Relaxed surfaces of HO10Mg10F2Li (R-3m)

Miller indices refer to the conventional cell with roughly a = 3.0 Å, c = 171.7 Å. A slab's termination, or an adsorbate's site, needn't be the most stable one. Unless it was free, the lattice is the bulk crystal's, which may come from another functional.

A (0001) slab (4 F, 2 H, 2 Li, 20 Mg and 20 O atoms), relaxed in r2SCAN+rVV10:
48
Lattice="2.9844 0 0 -1.4922 2.5846 0 0 0 68.8035" pbc="T T F"
F 0 0 7.05
Li 0 1.723 7.085
F 0 1.723 9.335
Mg 0 0 10.275
O 1.492 0.862 11.49
Mg 0 1.723 12.7
O 0 0 13.909
Mg 1.492 0.862 15.118
O 0 1.723 16.327
Mg 0 0 17.536
O 1.492 0.862 18.745
Mg 0 1.723 19.954
O 0 0 21.163
Mg 1.492 0.862 22.372
O 0 1.723 23.581
Mg 0 0 24.79
O 1.492 0.862 25.999
Mg 0 1.723 27.208
O 0 0 28.417
Mg 1.492 0.862 29.626
O 0 1.723 30.837
Mg 0 0 32.052
O 1.492 0.862 33.119
H 1.492 0.862 34.078
H 0 1.723 34.725
O 0 1.723 35.685
Mg 0 0 36.752
O 1.492 0.862 37.967
Mg 0 1.723 39.178
O 0 0 40.387
Mg 1.492 0.862 41.596
O 0 1.723 42.805
Mg 0 0 44.014
O 1.492 0.862 45.223
Mg 0 1.723 46.432
O 0 0 47.641
Mg 1.492 0.862 48.85
O 0 1.723 50.059
Mg 0 0 51.268
O 1.492 0.862 52.477
Mg 0 1.723 53.686
O 0 0 54.895
Mg 1.492 0.862 56.104
O 0 1.723 57.314
Mg 0 0 58.528
F 1.492 0.862 59.469
Li 1.492 0.862 61.719
F 0 0 61.754

A (0001) slab (4 F, 2 H, 2 Li, 20 Mg and 20 O atoms), relaxed in r2SCAN+rVV10:
48
Lattice="2.9844 0 0 -1.4922 2.5846 0 0 0 71.1107" pbc="T T F"
H 0 0 7.083
O 0 0 8.037
Mg 1.492 0.862 9.095
O 0 1.723 10.312
Mg 0 0 11.523
O 1.492 0.862 12.732
Mg 0 1.723 13.941
O 0 0 15.15
Mg 1.492 0.862 16.358
O 0 1.723 17.567
Mg 0 0 18.776
O 1.492 0.862 19.984
Mg 0 1.723 21.193
O 0 0 22.402
Mg 1.492 0.862 23.61
O 0 1.723 24.819
Mg 0 0 26.028
O 1.492 0.862 27.236
Mg 0 1.723 28.445
O 0 0 29.655
Mg 1.492 0.862 30.869
F 0 1.723 31.808
Li 0 1.723 34.035
F 1.492 0.862 34.08
F 0 0 37.031
Li 0 1.723 37.076
F 0 1.723 39.303
Mg 0 0 40.242
O 1.492 0.862 41.456
Mg 0 1.723 42.665
O 0 0 43.874
Mg 1.492 0.862 45.083
O 0 1.723 46.292
Mg 0 0 47.5
O 1.492 0.862 48.709
Mg 0 1.723 49.917
O 0 0 51.126
Mg 1.492 0.862 52.335
O 0 1.723 53.544
Mg 0 0 54.752
O 1.492 0.862 55.961
Mg 0 1.723 57.17
O 0 0 58.379
Mg 1.492 0.862 59.588
O 0 1.723 60.799
Mg 0 0 62.016
O 1.492 0.862 63.074
H 1.492 0.862 64.028

A (0001) slab (8 F, 4 H, 4 Li, 40 Mg and 40 O atoms), relaxed in r2SCAN+rVV10 with the first 50 atoms held:
96
Lattice="2.9844 0 0 -1.4922 2.5846 0 0 0 126.2242" pbc="T T F"
H 1.492 0.862 34.087
H 0 1.723 34.717
O 0 1.723 35.676
Mg 0 0 36.74
O 1.492 0.862 37.952
Mg 0 1.723 39.16
O 0 0 40.365
Mg 1.492 0.862 41.57
O 0 1.723 42.775
Mg 0 0 43.98
O 1.492 0.862 45.185
Mg 0 1.723 46.391
O 0 0 47.596
Mg 1.492 0.862 48.801
O 0 1.723 50.006
Mg 0 0 51.211
O 1.492 0.862 52.417
Mg 0 1.723 53.622
O 0 0 54.827
Mg 1.492 0.862 56.033
O 0 1.723 57.239
Mg 0 0 58.45
F 1.492 0.862 59.384
F 0 0 61.643
Li 1.492 0.862 61.595
Li 1.492 0.862 64.629
F 0 1.723 64.581
F 1.492 0.862 66.84
Mg 0 1.723 67.774
O 0 0 68.985
Mg 1.492 0.862 70.192
O 0 1.723 71.397
Mg 0 0 72.602
O 1.492 0.862 73.808
Mg 0 1.723 75.013
O 0 0 76.218
Mg 1.492 0.862 77.423
O 0 1.723 78.628
Mg 0 0 79.834
O 1.492 0.862 81.039
Mg 0 1.723 82.244
O 0 0 83.449
Mg 1.492 0.862 84.654
O 0 1.723 85.86
Mg 0 0 87.065
O 1.492 0.862 88.272
Mg 0 1.723 89.484
O 0 0 90.548
H 0 0 91.507
H 1.492 0.862 92.137
F 0 0 7.079
Li 0 1.723 7.113
F 0 1.723 9.355
Mg 0 0 10.295
O 1.492 0.862 11.509
Mg 0 1.723 12.718
O 0 0 13.927
Mg 1.492 0.862 15.135
O 0 1.723 16.344
Mg 0 0 17.552
O 1.492 0.862 18.761
Mg 0 1.723 19.969
O 0 0 21.177
Mg 1.492 0.862 22.385
O 0 1.723 23.594
Mg 0 0 24.802
O 1.492 0.862 26.01
Mg 0 1.723 27.219
O 0 0 28.427
Mg 1.492 0.862 29.635
O 0 1.723 30.845
Mg 0 0 32.06
O 1.492 0.862 33.127
O 1.492 0.862 93.097
Mg 0 1.723 94.164
O 0 0 95.379
Mg 1.492 0.862 96.589
O 0 1.723 97.797
Mg 0 0 99.006
O 1.492 0.862 100.214
Mg 0 1.723 101.422
O 0 0 102.63
Mg 1.492 0.862 103.839
O 0 1.723 105.047
Mg 0 0 106.255
O 1.492 0.862 107.464
Mg 0 1.723 108.672
O 0 0 109.88
Mg 1.492 0.862 111.089
O 0 1.723 112.297
Mg 0 0 113.506
O 1.492 0.862 114.715
Mg 0 1.723 115.929
F 0 0 116.869
Li 0 0 119.111
F 0 1.723 119.145
